Relaxed crystal structures

YInZrO5 (Cc), relaxed in r2SCAN:
{"group": "Cc", "cell": {"a": 11.539, "b": 5.288, "c": 7.43, "beta": 110.36}, "sites": [["In", "4a", 0, 0.0066, 0], ["Zr", "4a", 0.1733, 0.513, 0.3411], ["Y", "4a", 0.8248, 0.4682, 0.6629], ["O", "4a", 0.0135, 0.7396, 0.2408], ["O", "4a", 0.1629, 0.2928, 0.1082], ["O", "4a", 0.8201, 0.7562, 0.8812], ["O", "4a", 0.1375, 0.2134, 0.4788], ["O", "4a", 0.8579, 0.7572, 0.4697]]}
